Relaxed structures: I4mm BaSrTi2O6(110) [perovskite (100)] on Fd-3m Co3O4(100)

1 cell of BaSrTi2O6(110) on 1 of Co3O4(100), with [1-1-1] along [011]; the film is strained by +1.7% and +1.2% in the plane and −0.7% along its normal. The learned potential PET-MAD placed the film on the substrate, for up to three pairs of terminations. DFT then relaxed up to 6 Å on each side of the interface, with the rest of the substrate held and the rest of the film rigid, and the same atoms of each slab alone.

The interface (5 Ba, 33 Co, 74 O, 5 Sr and 10 Ti atoms), relaxed in r2SCAN+rVV10:
127
Lattice="5.6737 0 0 0 5.6737 0 0 0 56" pbc="T T F"
O 4.109 0 7.184
Co 2.837 1.418 7.288
O 1.564 2.837 7.391
Co 0 0 8.291
O 2.837 1.564 9.19
O 2.837 4.109 9.19
Co 1.418 2.837 9.294
Co 4.255 2.837 9.294
O 0 1.564 9.397
O 0 4.109 9.397
Co 2.837 0 10.296
O 1.272 2.837 11.196
O 4.401 2.837 11.196
Co 0 1.418 11.299
Co 0 4.255 11.299
O 1.272 0 11.403
O 4.401 0 11.403
Co 2.837 2.837 12.302
O 0 1.272 13.202
O 0 4.401 13.202
Co 1.418 0 13.306
Co 4.255 0 13.306
O 2.837 1.272 13.409
O 2.837 4.401 13.409
Co 0 2.837 14.308
O 1.564 0 15.208
O 4.109 0 15.208
Co 2.837 1.418 15.311
Co 2.837 4.255 15.311
O 1.564 2.837 15.415
O 4.109 2.837 15.415
Co 0 0 16.314
O 2.837 1.564 17.214
O 2.837 4.109 17.214
Co 1.418 2.837 17.317
Co 4.255 2.837 17.317
O 0 1.564 17.421
O 0 4.109 17.421
Co 2.837 0 18.32
O 1.272 2.837 19.22
O 4.401 2.837 19.22
Co 0 1.418 19.323
Co 0 4.255 19.323
O 1.272 0 19.427
O 4.401 0 19.427
Co 2.837 2.837 20.326
O 0 1.272 21.226
O 0 4.401 21.226
Co 1.418 0 21.329
Co 4.255 0 21.329
O 2.837 1.272 21.433
O 2.837 4.401 21.433
Co 0 2.837 22.332
O 1.564 0 23.232
O 4.109 0 23.232
Co 2.837 1.418 23.335
Co 2.837 4.255 23.335
O 1.564 2.837 23.439
O 4.109 2.837 23.439
Co 5.67 5.658 24.336
O 2.837 1.563 25.236
O 2.835 4.107 25.238
Co 1.418 2.838 25.338
Co 4.256 2.837 25.332
O 0.008 1.577 25.401
O 5.671 4.103 25.453
Co 2.889 5.668 26.374
O 1.262 2.832 27.237
O 4.409 2.826 27.241
Co 5.656 1.375 27.29
O 4.468 0.005 27.361
Co 5.662 4.249 27.375
O 1.276 5.662 27.438
Co 2.836 2.65 28.275
O 0.185 4.308 29.238
Co 1.421 5.594 29.316
O 2.679 1.198 29.368
O 1.359 5.617 31.099
O 4.19 2.808 31.233
Ti 5.394 4.266 31.223
Ti 2.739 1.606 31.288
O 1.442 2.811 31.339
O 4.19 5.545 31.327
Ba 5.574 1.403 33.136
Sr 2.652 4.321 33.12
O 2.774 1.312 33.176
O 0.014 4.247 33.152
O 1.386 0.004 35.128
Ti 2.631 1.403 35.132
O 1.393 2.786 35.119
O 4.23 2.838 35.095
Ti 5.47 4.243 35.11
O 4.236 5.63 35.124
O 2.828 1.391 37.065
Sr 5.509 1.389 37.064
Ba 2.712 4.233 37.064
O 5.638 4.252 37.065
Ti 2.639 1.395 39.022
O 1.395 2.787 39.021
O 4.248 2.828 39.011
Ti 5.476 4.232 39.021
O 4.232 5.624 39.025
O 1.411 5.664 39.037
O 2.801 1.415 40.983
Ba 5.549 1.396 40.981
Sr 2.672 4.226 40.981
O 5.665 4.228 40.983
Ti 2.639 1.395 42.938
O 1.395 2.787 42.942
Ti 5.476 4.232 42.939
O 4.232 5.624 42.939
O 1.411 5.665 42.928
O 4.248 2.828 42.954
O 2.857 1.389 44.876
Sr 5.501 1.397 44.861
Ba 2.713 4.232 44.85
O 5.625 4.246 44.883
O 1.363 0.001 46.841
O 1.357 2.783 46.825
Ti 2.654 1.392 46.89
O 4.205 2.833 46.884
Ti 5.497 4.231 46.891
O 4.2 5.627 46.9
Sr 2.649 4.219 48.483
O 2.765 1.414 48.771
Ba 5.538 1.396 48.766
O 0.054 4.223 48.766

The strained slab of I4mm BaSrTi2O6(110) [perovskite (100)] alone (5 Ba, 30 O, 5 Sr and 10 Ti atoms), relaxed in r2SCAN+rVV10:
50
Lattice="5.6737 0 0 0 5.6737 0 0 0 30.72" pbc="T T F"
O 1.483 0.074 6.586
O 1.484 2.864 6.583
O 4.29 2.933 6.58
O 4.286 5.671 6.587
Ti 2.654 1.471 6.688
Ti 5.48 4.304 6.685
Sr 2.696 4.309 8.376
O 2.824 1.472 8.534
Ba 5.574 1.468 8.466
O 0.016 4.299 8.531
O 4.266 0.025 10.491
O 1.425 0.075 10.48
Ti 2.644 1.465 10.507
O 1.419 2.852 10.492
O 4.271 2.905 10.502
Ti 5.484 4.303 10.506
O 2.847 1.461 12.435
Sr 5.529 1.459 12.433
Ba 2.732 4.302 12.433
O 5.657 4.322 12.434
O 4.252 0.02 14.394
O 1.431 0.06 14.406
Ti 2.659 1.465 14.391
O 1.415 2.857 14.391
O 4.268 2.898 14.38
Ti 5.495 4.302 14.39
O 2.82 1.485 16.352
Ba 5.569 1.466 16.351
O 0.011 4.298 16.352
Sr 2.692 4.296 16.351
O 4.252 0.02 18.308
O 1.431 0.061 18.297
Ti 2.658 1.465 18.307
O 1.415 2.857 18.312
O 4.268 2.897 18.323
Ti 5.495 4.302 18.308
O 2.876 1.459 20.246
Sr 5.521 1.467 20.23
Ba 2.733 4.302 20.22
O 5.644 4.316 20.253
O 1.383 0.07 22.21
O 1.377 2.853 22.195
O 4.22 0.023 22.269
Ti 2.674 1.462 22.259
O 4.225 2.903 22.253
Ti 5.517 4.3 22.26
Sr 2.668 4.289 23.852
O 2.784 1.484 24.14
Ba 5.558 1.466 24.135
O 0.074 4.293 24.136

The interface (5 Ba, 33 Co, 74 O, 5 Sr and 10 Ti atoms), relaxed in r2SCAN+rVV10:
127
Lattice="5.6737 0 0 0 5.6737 0 0 0 56" pbc="T T F"
O 4.109 0 7.191
Co 2.837 1.418 7.294
O 1.564 2.837 7.397
Co 0 0 8.297
O 2.837 1.564 9.197
O 2.837 4.109 9.197
Co 1.418 2.837 9.3
Co 4.255 2.837 9.3
O 0 1.564 9.403
O 0 4.109 9.403
Co 2.837 0 10.303
O 1.272 2.837 11.203
O 4.401 2.837 11.203
Co 0 1.418 11.306
Co 0 4.255 11.306
O 1.272 0 11.409
O 4.401 0 11.409
Co 2.837 2.837 12.309
O 0 1.272 13.209
O 0 4.401 13.209
Co 1.418 0 13.312
Co 4.255 0 13.312
O 2.837 1.272 13.415
O 2.837 4.401 13.415
Co 0 2.837 14.315
O 1.564 0 15.215
O 4.109 0 15.215
Co 2.837 1.418 15.318
Co 2.837 4.255 15.318
O 1.564 2.837 15.421
O 4.109 2.837 15.421
Co 0 0 16.321
O 2.837 1.564 17.221
O 2.837 4.109 17.221
Co 1.418 2.837 17.324
Co 4.255 2.837 17.324
O 0 1.564 17.427
O 0 4.109 17.427
Co 2.837 0 18.327
O 1.272 2.837 19.227
O 4.401 2.837 19.227
Co 0 1.418 19.33
Co 0 4.255 19.33
O 1.272 0 19.433
O 4.401 0 19.433
Co 2.837 2.837 20.333
O 0 1.272 21.233
O 0 4.401 21.233
Co 1.418 0 21.336
Co 4.255 0 21.336
O 2.837 1.272 21.439
O 2.837 4.401 21.439
Co 0 2.837 22.339
O 1.564 0 23.238
O 4.109 0 23.238
Co 2.837 1.418 23.342
Co 2.837 4.255 23.342
O 1.564 2.837 23.445
O 4.109 2.837 23.445
Co 5.671 5.654 24.34
O 2.843 1.553 25.249
O 2.842 4.105 25.248
Co 1.424 2.833 25.338
Co 4.263 2.832 25.338
O 0.011 1.569 25.411
O 0.003 4.099 25.446
Co 2.898 5.655 26.411
O 1.29 2.824 27.22
Co 0.013 1.367 27.302
O 4.428 2.807 27.252
Co 0.013 4.239 27.394
O 4.474 0.004 27.451
O 1.29 5.661 27.498
Co 2.868 2.432 28.209
O 0.208 4.241 29.217
Co 1.306 5.606 29.406
O 2.312 1.396 29.548
O 1.319 5.391 31.176
Ba 4.13 5.533 31.16
O 4.308 2.697 31.329
Sr 1.181 2.752 31.384
O 2.769 1.266 33.148
Ti 4.047 2.69 33.116
O 5.645 1.223 33.169
O 2.763 4.103 33.153
O 5.615 4.156 33.249
Ti 1.233 5.519 33.249
O 1.413 5.523 35.14
Sr 4.085 5.521 35.138
Ba 1.292 2.679 35.161
O 4.206 2.672 35.172
O 5.645 1.233 37.101
O 2.824 1.274 37.09
Ti 4.052 2.679 37.1
O 2.808 4.07 37.104
O 5.661 4.111 37.116
Ti 1.215 5.515 37.101
Sr 1.248 2.672 39.06
O 4.241 2.674 39.062
O 1.377 5.535 39.062
Ba 4.125 5.516 39.06
O 5.645 1.233 41.022
O 2.824 1.274 41.033
Ti 4.052 2.678 41.019
O 2.809 4.07 41.018
O 5.661 4.111 41.007
Ti 1.215 5.515 41.017
Ba 1.289 2.679 42.978
O 4.214 2.698 42.979
O 1.404 5.511 42.979
Sr 4.085 5.509 42.978
O 5.648 1.228 44.92
O 2.826 1.283 44.911
Ti 4.04 2.679 44.906
O 2.824 4.076 44.922
O 5.657 4.124 44.933
Ti 1.201 5.515 44.905
O 4.246 2.676 46.883
O 1.381 5.522 46.88
Ba 4.13 5.518 46.947
Sr 1.254 2.685 47.036
Ti 4.037 2.681 48.728
Ti 1.211 5.521 48.726
O 0.042 1.241 48.83
O 2.847 1.31 48.834
O 2.843 4.048 48.826
O 0.04 4.124 48.828

The strained slab of I4mm BaSrTi2O6(110) [perovskite (100)] alone (5 Ba, 30 O, 5 Sr and 10 Ti atoms), relaxed in r2SCAN+rVV10:
50
Lattice="5.6737 0 0 0 5.6737 0 0 0 30.72" pbc="T T F"
O 4.426 2.726 6.58
O 1.458 5.584 6.575
Ba 4.24 5.569 6.584
Sr 1.351 2.723 6.859
O 0.057 1.286 8.523
O 2.904 1.332 8.467
Ti 4.199 2.731 8.458
O 2.901 4.13 8.456
O 0.06 4.176 8.511
Ti 1.355 5.566 8.459
Ba 1.415 2.731 10.501
O 4.322 2.745 10.46
O 1.549 5.564 10.468
Sr 4.202 5.569 10.488
O 0.094 1.286 12.409
O 2.947 1.327 12.398
Ti 4.174 2.732 12.408
O 2.931 4.123 12.412
O 0.11 4.164 12.424
Ti 1.338 5.568 12.409
Sr 1.371 2.725 14.368
O 4.364 2.727 14.37
O 1.5 5.588 14.37
Ba 4.248 5.569 14.368
O 0.094 1.286 16.329
O 2.947 1.327 16.341
Ti 4.175 2.731 16.326
O 2.931 4.123 16.326
O 0.11 4.164 16.315
Ti 1.338 5.568 16.325
Ba 1.411 2.732 18.286
O 4.337 2.751 18.287
O 1.527 5.564 18.287
Sr 4.208 5.562 18.286
O 0.096 1.281 20.228
O 2.949 1.336 20.219
Ti 4.163 2.732 20.214
O 2.946 4.129 20.229
O 0.106 4.177 20.241
Ti 1.323 5.568 20.213
O 4.369 2.729 22.19
O 1.504 5.575 22.188
Sr 1.376 2.738 22.344
Ba 4.253 5.571 22.254
Ti 4.159 2.734 24.036
Ti 1.333 5.574 24.033
O 0.165 1.294 24.138
O 2.97 1.363 24.141
O 2.965 4.101 24.134
O 0.163 4.177 24.136
